Relaxed surfaces of NaRhSi2O6 (C2/c)

Miller indices refer to the conventional cell with roughly a = 9.7 Å, b = 8.8 Å, c = 5.3 Å, beta = 107.3°. A slab's termination, or an adsorbate's site, needn't be the most stable one. Unless it was free, the lattice is the bulk crystal's, which may come from another functional.

A (110) slab with NH3 added as an adsorbate (3 H, 1 N, 4 Na, 24 O, 4 Rh and 8 Si atoms), relaxed in r2SCAN with the first 31 atoms held:
44
Lattice="5.3134 0 0 1.4928 6.3589 0 0 0 29.0064" pbc="T T F"
O 1.89 6.156 6.359
Na 0.857 1.794 7.201
Si 1.869 5.166 7.553
O 5.83 4.204 7.686
O 3.139 4.127 7.772
Si 4.514 3.949 8.624
O 1.91 6.155 8.913
O 4.702 2.445 9.159
Rh 3.988 0.617 9.562
O 4.545 5.123 9.826
O 2.228 1.31 10.276
Rh 2.818 5.846 10.655
O 2.016 4.005 10.759
O 4.869 0.276 11.322
Si 2.243 2.553 11.346
Na 5.433 4.543 11.922
O 3.648 2.466 12.195
O 0.974 2.282 12.369
Si 4.895 1.445 12.516
O 3.629 5.816 12.551
O 4.67 0.833 13.956
Si 3.404 5.204 13.99
O 2.012 4.367 14.138
O 4.651 4.183 14.312
Na 2.866 2.105 14.585
O 1.937 0.013 15.185
Si 6.056 4.095 15.16
O 0.97 2.644 15.748
Rh 5.481 0.802 15.852
O 6.071 5.339 16.23
O 3.754 1.525 16.681
Rh 4.319 6.057 17.042
O 3.543 4.187 17.189
O 1.061 0.542 17.598
Si 3.741 2.73 17.816
Na 1.747 4.838 18.389
O 5.129 2.649 18.694
O 2.436 2.486 18.793
Si 1.054 1.57 18.912
N 4.844 5.871 19.088
H 4.902 4.886 19.348
H 4.166 0.001 19.487
H 4.006 6.234 19.624
O 0.951 0.561 20.1

A (110) slab (4 Na, 24 O, 4 Rh and 8 Si atoms), relaxed in r2SCAN with the first 31 atoms held:
40
Lattice="5.3134 0 0 1.4928 6.3589 0 0 0 29.0064" pbc="T T F"
O 1.89 6.156 6.359
Na 0.857 1.794 7.201
Si 1.869 5.166 7.553
O 5.83 4.204 7.686
O 3.139 4.127 7.772
Si 4.514 3.949 8.624
O 1.91 6.155 8.913
O 4.702 2.445 9.159
Rh 3.988 0.617 9.562
O 4.545 5.123 9.826
O 2.228 1.31 10.276
Rh 2.818 5.846 10.655
O 2.016 4.005 10.759
O 4.869 0.276 11.322
Si 2.243 2.553 11.346
Na 5.433 4.543 11.922
O 3.648 2.466 12.195
O 0.974 2.282 12.369
Si 4.895 1.445 12.516
O 3.629 5.816 12.551
O 4.67 0.833 13.956
Si 3.404 5.204 13.99
O 2.012 4.367 14.138
O 4.651 4.183 14.312
Na 2.866 2.105 14.585
O 1.937 0.013 15.185
Si 6.056 4.095 15.16
O 0.97 2.644 15.748
Rh 5.481 0.802 15.852
O 6.071 5.339 16.23
O 3.754 1.525 16.681
Rh 4.311 6.033 16.944
O 3.59 4.205 17.346
O 1.076 0.495 17.594
Si 3.785 2.702 17.88
O 5.164 2.53 18.726
O 2.471 2.442 18.821
Si 1.114 1.485 18.953
Na 2.131 4.855 19.305
O 1.086 0.497 20.148
